Relaxed point defects in Al4MgSiAs6 (P-421m)

Each is one defect in a periodic cell, named by the atoms that it adds and removes. Nearby atoms may have rearranged, and its site needn't be the most stable one. Unless it was free, the lattice is the bulk crystal's, which may come from another functional.

One interstitial Al atom (Al33As48Mg8Si8, charge +3), relaxed in r2SCAN:
97
Lattice="11.4756 0 0 0 11.4756 0 0 0 16.7828" pbc="T T T"
As 4.218 1.348 1.315
As 1.519 10.128 1.316
As 9.942 1.317 1.378
As 1.553 4.402 1.377
As 7.292 4.421 1.379
As 4.185 7.073 1.377
As 9.922 7.054 1.379
As 7.27 10.156 1.379
Si 2.868 0.001 2.627
Mg 5.745 2.876 2.693
Mg 11.388 2.956 2.681
Mg 5.819 8.522 2.684
Mg 11.467 8.599 2.693
Si 8.606 -0.001 2.787
Si 2.869 5.737 2.787
Si 8.606 5.738 2.812
As 7.265 1.396 4.149
As 4.266 4.395 4.149
As 1.472 7.079 4.148
As 9.947 10.078 4.15
As 1.516 1.354 4.161
As 9.956 4.387 4.216
As 7.256 7.089 4.215
As 4.218 10.125 4.165
Al 5.893 0.006 5.572
Al 8.6 2.879 5.587
Al 2.875 3.025 5.571
Al 5.749 5.731 5.586
Al 11.464 5.744 5.586
Al 2.863 8.449 5.572
Al 8.613 8.595 5.587
Al 11.319 11.469 5.57
Al 2.864 0 5.665
As 4.339 1.469 6.973
As 10.061 1.493 7.008
As 1.375 4.283 7.008
As 7.124 4.256 6.993
As 4.364 7.191 7.008
As 10.089 7.218 6.993
As 1.398 10.005 6.973
As 7.152 9.981 7.008
Al 8.606 0 8.342
Al 2.869 5.738 8.343
Al 8.606 5.737 8.339
Al 2.869 0 8.531
Al 11.465 2.879 8.479
Al 5.747 8.596 8.48
Al 5.806 2.938 8.567
Al 11.405 8.537 8.567
As 1.444 1.424 9.844
As 7.211 1.377 9.813
As 4.247 4.344 9.814
As 9.998 4.346 9.798
As 1.49 7.132 9.813
As 7.216 7.128 9.799
As 4.294 10.051 9.845
As 10 10.098 9.814
Al 5.746 0.003 11.247
Al 2.872 2.878 11.245
Al 8.609 2.875 11.213
Al 5.745 5.741 11.214
Al 11.467 5.734 11.213
Al 2.865 8.598 11.245
Al 8.603 8.601 11.214
Al 11.465 11.472 11.247
As 4.376 1.508 12.613
As 10.101 1.509 12.605
As 1.359 4.243 12.604
As 7.107 4.237 12.595
As 4.377 7.232 12.605
As 10.106 7.238 12.595
As 1.361 9.967 12.613
As 7.112 9.966 12.606
Mg 2.869 0 14.047
Mg 8.606 0 14.049
Si 5.747 2.878 13.967
Si 11.464 2.88 13.962
Mg 2.868 5.737 14.049
Mg 8.606 5.738 14.05
Si 5.748 8.595 13.962
Si 11.467 8.597 13.967
As 1.317 1.552 15.378
As 7.069 1.553 15.397
As 4.422 4.201 15.397
As 10.15 4.194 15.404
As 1.316 7.274 15.397
As 7.062 7.281 15.403
As 4.42 9.923 15.379
As 10.143 9.921 15.396
Al 11.459 0.014 16.73
Al 2.856 2.884 16.73
Al 2.881 8.591 16.732
Al 5.754 11.461 16.731
Al 8.608 2.875 16.773
Al 5.745 5.74 16.775
Al 11.469 5.736 16.774
Al 8.603 8.599 16.773

One interstitial Si atom (Al32As48Mg8Si9, charge +4), relaxed in r2SCAN:
97
Lattice="11.4756 0 0 0 11.4756 0 0 0 16.7828" pbc="T T T"
Al 5.75 0.01 0.014
Al 5.723 5.729 0.014
Al 2.858 8.592 0.014
Al 8.615 8.621 0.015
Si 11.469 2.873 0.21
As 9.901 1.296 1.234
As 1.572 4.439 1.235
As 4.205 1.311 1.403
As 7.268 4.425 1.402
As 4.108 6.978 1.398
As 9.917 7.075 1.402
As 1.556 10.138 1.402
As 7.362 10.233 1.399
Mg 5.733 8.606 2.688
Mg 5.734 2.87 2.759
Si 8.599 5.743 2.836
Mg 11.473 8.608 2.759
Si 2.873 11.47 2.836
Mg 11.466 2.861 2.969
Si 2.902 5.776 2.998
Si 8.563 11.436 2.999
As 1.533 1.336 4.225
As 7.233 1.403 4.235
As 4.235 4.339 4.235
As 9.939 4.402 4.224
As 1.465 7.11 4.236
As 7.224 7.12 4.159
As 4.247 10.095 4.161
As 10.004 10.106 4.235
Al 0.007 0.002 5.648
Al 2.865 2.862 5.649
Al 11.465 5.738 5.649
Al 5.743 5.761 5.604
Al 2.889 8.616 5.606
Al 8.582 8.599 5.606
Al 5.728 11.453 5.605
Al 8.605 2.878 5.651
As 4.348 1.458 6.996
As 10.077 1.471 7.015
As 1.395 4.268 7.015
As 7.121 4.28 6.997
As 4.343 7.215 6.995
As 10.064 7.22 6.997
As 1.407 9.995 6.998
As 7.127 9.998 6.996
Al 2.877 5.747 8.34
Al 8.589 5.753 8.327
Al 2.881 11.462 8.328
Al 8.594 11.467 8.339
Al 5.735 2.869 8.457
Al 11.474 2.869 8.464
Al 5.735 8.606 8.469
Al 11.473 8.607 8.458
As 1.477 1.388 9.771
As 7.192 1.39 9.798
As 4.278 4.348 9.799
As 9.994 4.35 9.769
As 1.477 7.149 9.797
As 7.209 7.135 9.8
As 4.263 10.079 9.799
As 9.994 10.066 9.798
Al 2.877 2.854 11.14
Al 8.594 2.884 11.139
Al 11.459 5.749 11.139
Al 0.013 11.464 11.141
Al 5.746 5.75 11.194
Al 2.879 8.617 11.194
Al 8.594 8.598 11.195
Al 5.725 11.464 11.194
As 10.082 1.478 12.522
As 1.391 4.263 12.521
As 4.338 1.508 12.597
As 7.133 4.229 12.595
As 10.112 7.208 12.596
As 4.383 7.253 12.597
As 1.36 10.005 12.597
As 7.09 9.96 12.597
Si 11.474 2.871 13.74
Si 5.736 2.868 13.906
Si 11.474 8.606 13.905
Mg 2.875 5.747 13.991
Mg 8.494 5.846 14.024
Si 5.736 8.607 13.968
Mg 2.975 11.368 14.027
Mg 8.598 11.467 13.99
As 7.016 1.505 15.331
As 4.458 4.232 15.33
As 1.361 7.329 15.331
As 10.112 9.884 15.33
As 1.256 1.612 15.407
As 10.212 4.133 15.4
As 7.026 7.317 15.479
As 4.446 9.897 15.478
Al 3.064 2.874 16.732
Al 8.41 2.864 16.731
Al 0.006 5.933 16.733
Al 11.47 11.281 16.732

One interstitial Si atom (Al32As48Mg8Si9, charge +3, atomic moments summing to 0.5 μB), relaxed in r2SCAN:
97
Lattice="11.4756 0 0 0 11.4756 0 0 0 16.7828" pbc="T T T"
Al 5.733 5.741 0.012
Al 2.871 8.603 0.013
Al 8.602 8.609 0.013
Al 5.74 11.472 0.012
Si 11.466 2.876 0.15
As 9.921 1.315 1.333
As 1.551 4.421 1.334
As 4.202 1.311 1.403
As 7.272 4.426 1.402
As 4.164 7.034 1.397
As 9.916 7.07 1.402
As 1.557 10.142 1.403
As 7.308 10.178 1.397
Mg 5.735 8.607 2.734
Mg 5.735 2.87 2.758
Si 8.6 5.742 2.842
Mg 11.473 8.608 2.757
Si 2.872 11.471 2.842
Mg 11.473 2.868 2.939
Si 2.925 5.798 2.946
Si 8.546 11.416 2.946
As 1.528 1.339 4.228
As 7.229 1.383 4.222
As 4.241 4.355 4.223
As 9.944 4.398 4.227
As 1.484 7.114 4.223
As 7.232 7.112 4.182
As 4.239 10.102 4.183
As 9.987 10.101 4.224
Al 2.87 2.867 5.63
Al 8.601 2.872 5.629
Al 11.472 5.741 5.63
Al 5.747 5.751 5.607
Al 2.88 8.616 5.609
Al 8.592 8.596 5.609
Al -0.001 11.473 5.63
Al 5.725 11.463 5.607
As 4.344 1.467 7
As 10.074 1.471 7.005
As 1.396 4.268 7.006
As 7.127 4.27 7
As 4.347 7.215 6.994
As 10.073 7.214 7.001
As 1.399 9.999 7
As 7.126 9.998 6.994
Al 2.875 5.747 8.329
Al 8.597 5.746 8.326
Al 2.875 11.468 8.326
Al 8.597 11.467 8.329
Al 5.736 2.868 8.459
Al 11.473 2.869 8.458
Al 5.736 8.606 8.47
Al 11.474 8.607 8.458
As 1.476 1.392 9.778
As 7.198 1.388 9.791
As 4.272 4.349 9.791
As 9.996 4.347 9.779
As 1.478 7.144 9.792
As 7.211 7.131 9.8
As 4.261 10.082 9.799
As 9.994 10.071 9.792
Al 2.882 2.858 11.148
Al 8.59 2.879 11.148
Al 11.463 5.752 11.148
Al 0.009 11.462 11.148
Al 5.737 5.745 11.19
Al 2.876 8.61 11.191
Al 8.597 8.606 11.19
Al 5.732 11.467 11.191
As 10.08 1.476 12.526
As 1.391 4.262 12.526
As 4.357 1.512 12.592
As 7.114 4.225 12.59
As 4.379 7.248 12.595
As 10.119 7.231 12.589
As 1.354 9.984 12.59
As 7.094 9.965 12.595
Si 11.471 2.871 13.755
Si 5.736 2.869 13.931
Si 11.474 8.607 13.933
Mg 2.875 5.745 14.008
Mg 8.508 5.836 13.985
Si 5.735 8.607 13.963
Mg 2.958 11.382 13.991
Mg 8.597 11.468 14.008
As 10.17 4.173 15.339
As 7.027 1.512 15.359
As 1.293 1.575 15.351
As 4.444 4.225 15.359
As 1.356 7.315 15.36
As 7.039 7.304 15.444
As 4.432 9.911 15.443
As 10.117 9.898 15.36
Al 3.015 2.879 16.763
Al 8.458 2.859 16.76
Al 0.009 5.885 16.761
Al 11.464 11.328 16.762

As in place of one Mg atom (Al32As49Mg7Si8, charge +3), relaxed in r2SCAN:
96
Lattice="11.4756 0 0 0 11.4756 0 0 0 16.7828" pbc="T T T"
As 4.206 1.336 1.365
As 9.962 1.359 1.413
As 1.512 4.383 1.408
As 7.263 4.404 1.364
As 4.114 6.987 1.378
As 9.938 7.082 1.364
As 1.532 10.136 1.365
As 7.354 10.227 1.377
Mg 5.736 2.869 2.735
Si 8.596 5.747 2.72
Mg 5.734 8.608 2.674
Mg 11.474 8.608 2.735
Si 2.873 11.47 2.725
As -0.001 2.874 2.76
Si 8.612 0.007 2.917
Si 2.859 5.73 2.919
As 1.473 1.395 4.181
As 7.225 1.379 4.206
As 9.995 4.343 4.179
As 4.248 4.359 4.206
As 1.49 7.121 4.207
As 7.27 7.075 4.159
As 4.202 10.14 4.162
As 9.982 10.095 4.206
Al 8.587 2.798 5.641
Al 2.884 2.94 5.641
Al 5.746 5.749 5.589
Al 0.07 5.753 5.637
Al 2.878 8.617 5.593
Al 8.595 8.597 5.591
Al 5.726 11.467 5.591
Al 11.403 11.458 5.64
As 4.319 1.459 6.974
As 10.079 1.473 7.036
As 1.394 4.266 7.036
As 7.152 4.281 6.974
As 4.351 7.22 6.978
As 10.065 7.188 6.972
As 1.409 10.024 6.974
As 7.122 9.994 6.977
Al 8.607 5.737 8.349
Al 2.886 5.759 8.347
Al 8.585 11.457 8.346
Al 2.867 0.001 8.35
Al 5.737 2.868 8.443
Al 11.473 8.607 8.442
Al 11.474 2.869 8.514
Al 5.737 8.606 8.469
As 1.48 1.387 9.812
As 7.197 1.394 9.787
As 4.276 4.344 9.786
As 9.993 4.351 9.813
As 1.471 7.147 9.786
As 7.211 7.131 9.796
As 4.264 10.08 9.795
As 10 10.069 9.787
Al 2.884 2.868 11.195
Al 8.588 2.872 11.196
Al 5.74 5.738 11.196
Al 11.472 5.755 11.196
Al 2.869 8.61 11.196
Al 8.605 8.603 11.195
Al 0.001 11.459 11.196
Al 5.733 11.474 11.196
As 4.376 1.497 12.605
As 10.102 1.497 12.571
As 1.37 4.241 12.571
As 7.095 4.24 12.606
As 4.374 7.244 12.59
As 10.103 7.248 12.605
As 1.372 9.966 12.606
As 7.1 9.969 12.589
Si 11.473 2.87 13.906
Mg 8.603 0 14.009
Si 5.735 2.868 13.958
Mg 2.868 5.74 14.009
Mg 8.583 5.76 14.037
Si 5.737 8.607 13.952
Si 11.474 8.607 13.958
Mg 2.889 11.454 14.04
As 1.316 1.55 15.356
As 7.076 1.541 15.401
As 4.396 4.198 15.399
As 10.154 4.19 15.356
As 1.327 7.266 15.4
As 7.045 7.298 15.424
As 4.428 9.914 15.426
As 10.146 9.949 15.398
Al 2.881 2.802 16.726
Al 8.591 2.938 16.728
Al 11.405 5.753 16.728
Al 0.064 11.462 16.728
Al 5.752 0.005 16.766
Al 5.717 5.736 16.764
Al 2.862 8.589 16.766
Al 8.608 8.627 16.763

Mg in place of one As atom (Al32As47Mg9Si8, charge +1), loosely relaxed in r2SCAN:
96
Lattice="11.4756 0 0 0 11.4756 0 0 0 16.7828" pbc="T T T"
Al 8.567 2.798 0.033
Al 8.568 8.59 0.024
Al 5.712 11.445 0.024
Al 11.408 11.443 0.024
Al 5.697 5.699 0.081
Al 2.834 8.575 0.085
Mg 2.346 5.23 0.544
As 4.166 1.315 1.4
As 10.057 1.451 1.443
As 7.28 4.384 1.407
As 9.917 7.047 1.411
As 1.514 10.154 1.404
As 7.325 10.201 1.399
As 4.065 6.938 1.52
Mg 0.477 3.336 2.457
Mg 5.743 8.616 2.731
Si 2.845 0.004 2.84
Si 8.673 0.07 2.831
Mg 5.692 2.889 2.78
Si 8.606 5.712 2.842
Mg 0.018 8.581 2.784
Si 2.658 5.557 3.154
As 1.492 1.484 4.098
As 10.092 4.362 4.096
As 7.257 1.394 4.185
As 7.246 7.107 4.184
As 4.236 10.118 4.186
As 9.991 10.131 4.19
As 4.29 4.363 4.346
As 1.482 7.185 4.359
Al 0.014 0.072 5.54
Al 8.679 2.885 5.539
Al 5.758 0.008 5.577
Al 2.884 2.84 5.637
Al 11.442 5.76 5.639
Al 8.608 8.627 5.58
Al 5.786 5.764 5.654
Al 2.895 8.665 5.664
As 4.354 1.441 7.011
As 10.084 1.477 6.988
As 1.383 4.256 7.005
As 7.202 4.266 6.985
As 4.359 7.229 7.029
As 10.043 7.226 7.014
As 7.13 10.003 6.988
As 1.394 10.076 6.993
Al 2.865 5.733 8.317
Al 8.606 11.474 8.313
Al 2.876 0.005 8.359
Al 5.761 2.867 8.43
Al 8.609 5.744 8.358
Al 11.474 8.629 8.433
Al 11.471 2.863 8.469
Al 5.749 8.617 8.484
As 1.468 1.386 9.815
As 7.198 1.377 9.787
As 4.266 4.329 9.775
As 9.994 4.336 9.812
As 1.461 7.13 9.776
As 7.204 7.126 9.823
As 4.258 10.073 9.822
As 9.986 10.068 9.791
Al 2.875 2.856 11.185
Al 8.58 2.854 11.178
Al 5.714 5.726 11.189
Al 11.465 5.739 11.185
Al 2.862 8.577 11.187
Al 8.594 8.605 11.21
Al 11.463 11.446 11.183
Al 5.739 11.46 11.21
As 4.36 1.484 12.605
As 10.063 1.457 12.554
As 1.348 4.215 12.573
As 7.068 4.214 12.587
As 4.357 7.221 12.607
As 10.09 7.22 12.607
As 1.353 9.929 12.587
As 7.084 9.949 12.631
Si 11.438 2.821 13.875
Si 5.728 2.838 13.962
Mg 2.854 5.701 13.999
Mg 8.523 5.754 14.017
Si 5.712 8.578 13.993
Si 11.444 8.593 13.957
Mg 2.897 11.391 14.012
Mg 8.59 11.455 14.061
As 1.217 1.403 15.273
As 10.022 4.074 15.284
As 7.018 1.505 15.418
As 4.355 4.146 15.446
As 1.296 7.218 15.438
As 10.117 9.88 15.418
As 7.002 7.245 15.459
As 4.379 9.868 15.458
Al 2.79 2.593 16.625
Al 11.153 5.718 16.583

Mg in place of one As atom (Al32As47Mg9Si8, charge +3), loosely relaxed in r2SCAN:
96
Lattice="11.4756 0 0 0 11.4756 0 0 0 16.7828" pbc="T T T"
Al 8.599 8.608 0.018
Al 5.737 11.464 0.018
Al 2.894 2.881 0.061
Al 8.573 2.853 0.071
Al 0.014 5.761 0.064
Al 11.462 11.447 0.07
As 4.22 1.321 1.401
As 9.935 1.328 1.416
As 1.569 4.434 1.419
As 7.25 4.437 1.378
As 4.203 7.071 1.4
As 9.927 7.086 1.4
As 1.568 10.118 1.376
As 7.298 10.164 1.391
Mg 0.017 2.881 2.741
Mg 5.75 8.62 2.737
Si 8.613 0.002 2.843
Mg 5.752 2.869 2.76
Si 2.892 5.759 2.845
Si 8.595 5.755 2.815
Mg 0.003 8.617 2.757
Si 2.888 11.462 2.812
As 1.528 1.369 4.17
As 7.26 1.379 4.208
As 4.266 4.391 4.205
As 9.978 4.391 4.17
As 1.525 7.132 4.204
As 7.257 7.13 4.194
As 4.259 10.124 4.195
As 9.993 10.125 4.208
Al 0.002 5.764 5.55
Al 0.022 0.03 5.567
Al 5.762 0.008 5.586
Al 2.9 2.866 5.553
Al 8.64 2.886 5.566
Al 5.768 5.765 5.581
Al 2.898 8.633 5.585
Al 8.618 8.629 5.586
As 1.419 4.285 6.94
As 4.374 1.502 6.998
As 10.092 1.482 6.993
As 7.193 4.292 6.992
As 4.373 7.236 6.99
As 10.113 7.236 6.995
As 7.155 10.022 7.007
As 1.425 10.058 6.994
Al 2.882 5.751 8.249
Al 8.625 0.015 8.328
Al 8.602 5.819 8.299
Al 2.952 11.469 8.301
Al 0.032 2.9 8.36
Al 5.815 2.875 8.427
Al 0.007 8.678 8.426
Al 5.76 8.628 8.456
As 4.346 4.424 9.731
As 1.555 7.211 9.733
As 1.471 1.438 9.844
As 7.24 1.402 9.817
As 10.05 4.344 9.847
As 7.237 7.161 9.817
As 4.295 10.105 9.819
As 10.012 10.105 9.817
Al 3.293 2.681 10.961
Al 11.3 6.152 10.976
Al 5.774 5.779 11.221
Al 2.912 8.64 11.221
Al 8.593 8.65 11.214
Al 5.788 11.457 11.215
Al 8.553 2.872 11.263
Al 0.003 11.418 11.265
Mg 0.379 3.245 11.57
As 7.095 4.26 12.626
As 4.318 7.185 12.601
As 7.074 9.937 12.631
As 1.394 9.962 12.627
As 4.424 1.459 12.663
As 10.114 1.508 12.675
As 10.068 7.287 12.667
Mg 2.681 5.553 13.864
Si 5.751 2.893 14.005
Si 0.023 8.619 14.005
Si 5.696 8.562 14
Mg 8.588 5.726 14.103
Mg 8.547 11.415 14.13
Mg 2.859 11.459 14.098
Si 11.449 2.845 14.202
As 4.332 4.204 15.34
As 1.333 7.201 15.344
As 7.055 1.56 15.427
As 7.048 7.28 15.42
As 4.41 9.915 15.417
As 10.172 9.926 15.427
As 1.356 1.518 15.494
As 10.123 4.222 15.498
Al 5.685 5.744 16.762
Al 2.875 8.552 16.762

Mg in place of one As atom (Al32As47Mg9Si8, charge +5), loosely relaxed in r2SCAN:
96
Lattice="11.4756 0 0 0 11.4756 0 0 0 16.7828" pbc="T T T"
As 9.898 1.292 1.346
As 1.556 4.419 1.314
As 4.214 1.348 1.363
As 7.26 4.407 1.361
As 4.192 7.058 1.395
As 9.953 7.083 1.359
As 1.541 10.128 1.367
As 7.275 10.143 1.395
Mg 11.472 2.86 2.517
Mg 5.742 2.881 2.738
Si 2.848 5.707 2.745
Si 8.535 5.821 2.695
Mg 0.012 8.605 2.739
Mg 5.733 8.607 2.721
Si 2.951 11.406 2.7
Si 8.602 11.468 2.794
As 1.475 1.328 4.137
As 9.934 4.338 4.129
As 7.239 1.356 4.178
As 4.2 4.428 4.236
As 1.566 7.061 4.232
As 7.252 7.104 4.189
As 4.236 10.124 4.193
As 9.965 10.106 4.178
Al 3.296 2.5 5.262
Al 11.121 6.145 5.266
Al 8.495 2.88 5.589
Mg 0.197 3.071 5.607
Al 5.78 5.749 5.597
Al 2.88 8.649 5.595
Al 8.585 8.644 5.573
Al 0.014 11.362 5.592
Al 5.78 11.453 5.578
As 10.104 1.496 6.975
As 7.122 4.283 7.011
As 4.423 7.294 6.953
As 10.023 7.262 7.048
As 1.413 9.987 7.012
As 7.159 10.023 6.994
As 4.402 1.412 7.056
Al 8.559 5.751 8.348
Al 2.88 11.428 8.347
Al 8.556 11.429 8.426
Al 5.771 2.885 8.483
Al 0.008 8.639 8.481
Al 5.791 8.661 8.506
Al 3.214 6.09 8.642
Al 11.17 2.571 8.912
As 1.533 1.37 9.841
As 7.218 1.423 9.825
As 4.283 4.317 9.826
As 9.975 4.411 9.848
As 7.216 7.147 9.822
As 1.44 7.157 9.828
As 4.278 10.086 9.822
As 10.023 10.088 9.823
Al 5.743 0.006 11.234
Al 5.759 5.761 11.25
Al 2.887 8.633 11.248
Al 8.61 8.611 11.236
Al 2.866 2.892 11.274
Al 8.588 2.88 11.269
Al 0.026 5.738 11.283
Al 0.007 11.453 11.267
As 4.383 1.516 12.604
As 10.122 1.515 12.603
As 1.373 4.237 12.646
As 7.102 4.254 12.631
As 4.374 7.248 12.616
As 10.119 7.253 12.611
As 1.382 9.976 12.632
As 7.107 9.978 12.605
Mg 8.611 0.003 14.043
Si -0.001 2.865 13.99
Si 5.743 2.87 13.974
Si 0.002 8.613 13.976
Si 5.743 8.62 13.973
Mg 2.895 0.008 14.064
Mg 2.883 5.756 14.075
Mg 8.613 5.762 14.068
As 1.317 1.528 15.404
As 7.061 1.539 15.389
As 4.425 4.19 15.401
As 10.14 4.185 15.402
As 1.322 7.296 15.403
As 7.057 7.296 15.41
As 4.422 9.932 15.416
As 10.148 9.931 15.393
Al 2.876 2.855 16.729
Al 8.593 2.857 16.749
Al 11.465 5.744 16.732
Al 5.722 5.758 16.753
Al 2.886 8.589 16.757
Al 8.597 8.631 16.763
Al 5.763 11.469 16.766
Al 11.464 11.46 16.755

Mg in place of one As atom (Al32As47Mg9Si8, charge -1), loosely relaxed in r2SCAN:
96
Lattice="11.4756 0 0 0 11.4756 0 0 0 16.7828" pbc="T T T"
Al 5.682 5.676 0.048
Al 2.806 8.55 0.048
Al 2.733 2.633 0.114
Al 11.241 5.614 0.109
Mg 2.325 5.197 0.566
As 4.251 1.226 1.395
As 10.072 1.462 1.424
As 7.283 4.393 1.396
As 9.83 7.123 1.393
As 1.528 10.153 1.395
As 7.319 10.188 1.383
As 4.07 6.937 1.49
Mg 0.639 3.502 2.259
Mg 5.695 2.88 2.744
Mg 0.015 8.561 2.74
Mg 5.733 8.6 2.709
Si 8.687 0.077 2.791
Si 8.602 5.744 2.829
Si 2.878 11.47 2.832
Si 2.683 5.541 3.132
As 1.502 1.521 4.036
As 10.129 4.367 4.032
As 7.28 1.403 4.169
As 7.238 7.117 4.199
As 4.25 10.103 4.199
As 10.014 10.144 4.168
As 4.33 4.371 4.343
As 1.507 7.191 4.334
Al 0.047 0.102 5.496
Al 8.711 2.914 5.496
Al 5.775 0.017 5.556
Al 2.899 2.843 5.597
Al 11.451 5.767 5.593
Al 8.625 8.643 5.557
Al 5.8 5.767 5.665
Al 2.897 8.665 5.66
As 4.37 1.449 6.996
As 10.105 1.495 6.962
As 1.398 4.267 6.971
As 7.23 4.269 6.984
As 4.365 7.234 7.032
As 10.059 7.236 6.994
As 7.148 10.016 6.977
As 1.403 10.095 6.983
Al 8.625 0.019 8.294
Al 2.865 5.736 8.307
Al 2.888 0.022 8.353
Al 0.015 2.883 8.443
Al 5.775 2.874 8.422
Al 8.631 5.755 8.352
Al 0.006 8.644 8.421
Al 5.76 8.629 8.472
As 1.476 1.411 9.803
As 7.22 1.389 9.781
As 4.266 4.333 9.763
As 10.019 4.346 9.803
As 1.462 7.136 9.762
As 7.214 7.138 9.811
As 4.271 10.083 9.812
As 9.997 10.092 9.78
Al 0 -0.001 11.186
Al 5.747 0.003 11.205
Al 2.873 2.874 11.2
Al 8.602 2.872 11.185
Al 0.004 5.744 11.199
Al 5.716 5.729 11.179
Al 2.859 8.587 11.177
Al 8.609 8.617 11.202
As 4.368 1.495 12.595
As 10.094 1.492 12.57
As 1.358 4.229 12.601
As 7.074 4.228 12.566
As 4.336 7.208 12.594
As 10.1 7.239 12.594
As 1.358 9.946 12.563
As 7.086 9.955 12.615
Si 11.451 2.845 13.959
Si 5.717 2.873 13.969
Mg 8.547 5.752 14.01
Si 0.003 8.59 13.963
Si 5.7 8.572 13.966
Mg 2.882 11.416 14.011
Mg 8.604 11.473 14.049
Mg 2.846 5.717 14.076
As 1.281 1.426 15.309
As 10.034 4.153 15.311
As 7.024 1.515 15.402
As 6.989 7.241 15.423
As 4.371 9.86 15.425
As 10.121 9.892 15.401
As 4.326 4.088 15.493
As 1.218 7.198 15.489
Al 8.595 2.82 16.781
Al 8.54 8.603 16.77
Al 5.735 11.413 16.773
Al 11.427 11.462 16.779

Mg in place of one As atom (Al32As47Mg9Si8, charge -3), loosely relaxed in r2SCAN:
96
Lattice="11.4756 0 0 0 11.4756 0 0 0 16.7828" pbc="T T T"
Al 0.021 0.015 0.002
Al 5.753 0.007 0.003
Al 2.878 2.89 0.018
Al 8.623 2.887 0.004
Al 0.023 5.74 0.012
Al 8.623 8.616 0.004
As 7.262 4.431 1.331
As 1.567 10.133 1.329
As 4.209 1.331 1.375
As 9.988 1.379 1.407
As 1.574 4.438 1.418
As 4.217 7.09 1.376
As 9.949 7.076 1.372
As 7.318 10.18 1.395
Mg 5.755 2.888 2.737
Mg 0.023 8.625 2.736
Si 8.654 0.046 2.832
Mg 0.048 2.918 2.832
Si 8.606 5.735 2.793
Mg 5.76 8.629 2.76
Si 2.867 11.471 2.799
Si 2.912 5.781 2.861
As 7.31 1.433 4.204
As 4.334 4.44 4.182
As 7.299 7.146 4.179
As 1.573 7.203 4.183
As 4.28 10.167 4.183
As 10.038 10.175 4.203
As 1.657 1.47 4.294
As 10.078 4.532 4.292
Al 0.086 0.048 5.634
Al 5.784 0.049 5.587
Al 8.667 2.949 5.634
Al 5.756 5.869 5.621
Al 3.011 8.613 5.623
Al 8.652 8.652 5.587
Al 3.002 3.155 5.857
Al 0.286 5.877 5.862
Mg 0.323 3.202 5.987
As 4.42 1.475 7.017
As 7.136 4.302 7.007
As 10.083 7.293 7.019
As 1.445 9.995 7.006
As 7.172 10.044 6.977
As 10.117 1.494 7.125
As 4.315 7.169 7.053
Al 1.927 4.804 7.674
Al 2.903 0.016 8.334
Al 8.634 5.765 8.33
Al 5.729 8.589 8.367
Al 8.603 11.462 8.381
Al 5.721 2.913 8.519
Al 0.056 8.581 8.522
Al 0.172 3.037 8.682
As 4.118 4.394 9.644
As 1.538 6.974 9.65
As 7.214 1.4 9.829
As 7.19 7.134 9.785
As 4.27 10.046 9.786
As 10.015 10.073 9.831
As 1.51 1.327 9.894
As 9.94 4.374 9.894
Al 5.646 5.68 11.09
Al 2.812 8.512 11.103
Al 2.945 2.882 11.161
Al 8.579 2.875 11.245
Al 0.019 5.807 11.167
Al 8.599 8.585 11.191
Al 0.008 11.445 11.245
Al 5.719 11.461 11.188
As 1.366 4.227 12.547
As 4.376 1.486 12.621
As 10.12 1.511 12.616
As 7.052 4.251 12.596
As 4.372 7.234 12.554
As 10.096 7.239 12.621
As 1.386 9.927 12.602
As 7.108 9.974 12.587
Si 5.74 8.594 13.932
Mg 8.608 0.001 14.038
Si 0.026 2.889 13.955
Si 5.732 2.868 13.969
Mg 2.862 5.729 13.981
Mg 8.588 5.727 14.037
Si 0.001 8.599 13.968
Mg 2.861 11.459 14.043
As 1.34 1.564 15.405
As 7.076 1.556 15.407
As 4.392 4.199 15.382
As 10.168 4.204 15.398
As 1.332 7.257 15.379
As 7.064 7.297 15.4
As 4.438 9.927 15.388
As 10.165 9.944 15.403
Al 2.88 8.591 16.747
Al 5.72 5.745 16.757
